Relaxed structures: P-3m1 HfSe2(0001) on C2/c Bi2Ti4O11(20-1)

5 cells of HfSe2(0001) on 1 of Bi2Ti4O11(20-1), with [11-20] along [010]; the film is strained by +1.2% and +0.1% in the plane and −0.5% along its normal. The learned potential PET-MAD placed the film on the substrate, for up to three pairs of terminations. DFT then relaxed up to 6 Å on each side of the interface, with the rest of the substrate held and the rest of the film rigid, and the same atoms of each slab alone.

The interface (12 Bi, 20 Hf, 66 O, 40 Se and 24 Ti atoms), relaxed in r2SCAN+rVV10:
162
Lattice="3.8013 0 0 1.9007 16.2713 0 0 0 57.6" pbc="T T F"
O 1.028 5.157 6.594
Ti 2.903 5.366 7.083
Bi 3.114 13.281 7.141
O 4.701 14.855 7.089
O 2.926 7.045 7.64
O 4.755 11.928 7.641
O 4.803 8.87 8.509
Ti 4.748 16.052 8.46
O 2.832 1.642 8.618
O 2.916 4.455 8.655
Ti 2.762 8.553 8.737
O 2.834 15.912 8.689
O 2.883 13.173 9.24
Bi 4.849 11.718 9.735
Ti 2.842 2.989 9.787
O 2.895 10.261 9.819
O 4.741 15.006 10.063
O 0.947 2.994 10.281
Bi 0.749 6.051 10.408
O 2.844 7.686 10.38
Ti 2.845 14.942 10.458
O 2.802 4.898 11.177
O 0.94 0.168 11.453
Ti 2.884 9.402 11.649
O 2.856 2.105 11.676
O 4.761 9.151 11.843
O 2.773 13.771 11.869
Ti 0.982 1.959 11.986
O 2.855 11.081 12.336
O 0.921 6.395 12.537
O 0.998 3.544 13.204
Bi 2.595 5.132 13.27
O 2.859 8.256 13.309
Ti 2.851 12.643 13.288
Ti 4.751 8.245 13.722
O 4.744 12.633 13.701
Bi 5.007 15.756 13.74
O 0.902 1.073 13.805
O 2.881 14.493 14.472
O 4.754 9.761 14.716
Ti 0.92 2.693 15.001
O 2.838 11.71 15.136
O 2.838 2.499 15.22
O 1.038 7.105 15.178
Ti 4.722 11.516 15.356
O 0.953 4.449 15.641
O 4.781 15.987 15.884
Ti 0.95 5.964 16.634
O 4.704 13.136 16.551
Bi 3.107 14.725 16.617
O 0.942 1.577 16.656
O 2.859 5.954 17.047
Ti 2.851 1.567 17.069
Bi 2.595 9.077 17.086
O 4.8 10.666 17.152
O 0.921 7.815 17.819
O 2.848 3.082 18.062
Ti 4.782 12.286 18.347
O 2.763 0.426 18.525
O 0.963 5.031 18.483
O 2.864 12.092 18.567
Ti 2.881 4.837 18.702
O 4.749 14.041 18.987
O 2.821 9.309 19.23
O 2.899 6.457 19.898
Bi 4.496 8.046 19.963
O 4.76 11.169 20.002
Ti 4.752 15.557 19.981
Bi 1.206 2.398 20.433
Ti 2.851 11.159 20.415
O 2.843 15.546 20.394
O 2.803 3.987 20.499
O 2.881 1.136 21.166
O 2.845 12.714 21.385
Ti 2.824 5.571 21.717
O 2.936 10.022 21.829
O 4.739 14.662 21.874
O 0.946 5.418 22.037
Ti 2.823 14.402 22.062
O 2.858 7.356 22.246
O 0.995 2.628 22.524
Ti 2.857 8.86 23.247
Bi 3.07 1.469 23.293
O 2.852 4.508 23.41
O 2.849 16.104 23.361
O 4.762 8.784 23.64
Ti 0.957 4.518 23.893
O 2.803 13.534 23.896
Bi 4.642 12.062 23.962
O 2.814 10.62 24.447
O 0.873 3.029 25.019
O 2.869 7.864 25.005
Ti 2.93 15.221 25
O 0.969 5.844 25.085
Ti 0.956 7.717 25.229
O 4.688 14.895 25.24
O 0.858 0.463 26.111
O 4.731 11.829 26.053
Ti 0.92 2.166 26.602
O 4.805 8.909 26.597
Bi 2.585 10.498 26.557
O 2.732 2.387 27.044
Se 2.709 0.189 29.406
Se 0.807 3.456 29.402
Se 2.706 6.74 29.421
Se 2.707 13.182 29.451
Se 4.604 10.008 29.556
Hf 2.708 4.534 30.942
Hf 0.808 1.263 30.958
Hf 4.607 7.777 30.998
Hf 4.607 14.312 30.962
Hf 2.704 11.062 31.113
Se 2.709 2.361 32.494
Se 0.808 5.585 32.508
Se 2.707 15.382 32.517
Se 2.707 8.837 32.571
Se 4.606 12.178 32.61
Se 2.708 0.184 35.637
Se 0.807 3.438 35.637
Se 2.708 6.692 35.637
Se 4.608 9.947 35.637
Se 2.708 13.201 35.637
Hf 0.808 1.259 37.183
Hf 2.709 4.513 37.183
Hf 4.61 7.768 37.183
Hf 2.709 11.022 37.183
Hf 4.61 14.276 37.183
Se 2.708 2.338 38.726
Se 0.808 5.592 38.726
Se 2.708 8.847 38.726
Se 4.609 12.101 38.726
Se 2.708 15.355 38.726
Se 2.708 0.184 41.795
Se 0.807 3.438 41.795
Se 2.708 6.692 41.795
Se 4.608 9.947 41.795
Se 2.708 13.201 41.795
Hf 0.808 1.259 43.34
Hf 2.709 4.513 43.34
Hf 4.61 7.768 43.34
Hf 2.709 11.022 43.34
Hf 4.61 14.276 43.34
Se 2.708 2.338 44.884
Se 0.808 5.592 44.884
Se 2.708 8.847 44.884
Se 4.609 12.101 44.884
Se 2.708 15.355 44.884
Se 2.702 0.165 47.976
Se 0.801 3.419 47.976
Se 2.702 6.673 47.976
Se 4.603 9.928 47.976
Se 2.702 13.182 47.976
Hf 0.801 1.246 49.518
Hf 2.701 4.501 49.518
Hf 4.602 7.755 49.518
Hf 2.701 11.009 49.518
Hf 4.602 14.263 49.518
Se 2.704 2.319 51.059
Se 0.803 5.573 51.059
Se 2.704 8.827 51.059
Se 4.605 12.082 51.059
Se 2.704 15.336 51.059

The strained slab of P-3m1 HfSe2(0001) alone (20 Hf and 40 Se atoms), relaxed in r2SCAN+rVV10:
60
Lattice="3.8013 0 0 1.9007 16.2713 0 0 0 35.84" pbc="T T F"
Se 2.698 0.194 7.107
Se 0.798 3.448 7.108
Se 2.699 6.702 7.107
Se 4.598 9.957 7.106
Se 2.699 13.211 7.107
Hf 0.798 1.27 8.655
Hf 2.699 4.525 8.656
Hf 4.599 7.779 8.654
Hf 2.699 11.033 8.655
Hf 4.599 14.287 8.654
Se 2.699 2.349 10.202
Se 0.798 5.604 10.202
Se 2.699 8.857 10.201
Se 4.599 12.112 10.201
Se 2.699 15.366 10.201
Se 2.704 0.174 13.302
Se 0.803 3.429 13.302
Se 2.704 6.683 13.302
Se 4.604 9.937 13.302
Se 2.704 13.191 13.302
Hf 0.804 1.249 14.848
Hf 2.705 4.504 14.848
Hf 4.606 7.758 14.848
Hf 2.705 11.012 14.848
Hf 4.606 14.266 14.848
Se 2.704 2.329 16.391
Se 0.803 5.583 16.391
Se 2.704 8.837 16.391
Se 4.605 12.091 16.391
Se 2.704 15.345 16.391
Se 2.704 0.174 19.46
Se 0.803 3.429 19.46
Se 2.704 6.683 19.46
Se 4.604 9.937 19.46
Se 2.704 13.191 19.46
Hf 0.804 1.249 21.006
Hf 2.705 4.504 21.006
Hf 4.606 7.758 21.006
Hf 2.705 11.012 21.006
Hf 4.606 14.266 21.006
Se 2.704 2.329 22.549
Se 0.803 5.583 22.549
Se 2.704 8.837 22.549
Se 4.605 12.091 22.549
Se 2.704 15.345 22.549
Se 2.698 0.155 25.641
Se 0.797 3.409 25.641
Se 2.698 6.664 25.641
Se 4.599 9.918 25.641
Se 2.698 13.172 25.641
Hf 0.797 1.237 27.183
Hf 2.697 4.491 27.183
Hf 4.598 7.745 27.183
Hf 2.697 10.999 27.183
Hf 4.598 14.254 27.183
Se 2.7 2.309 28.724
Se 0.8 5.563 28.724
Se 2.7 8.818 28.724
Se 4.601 12.072 28.724
Se 2.7 15.326 28.724
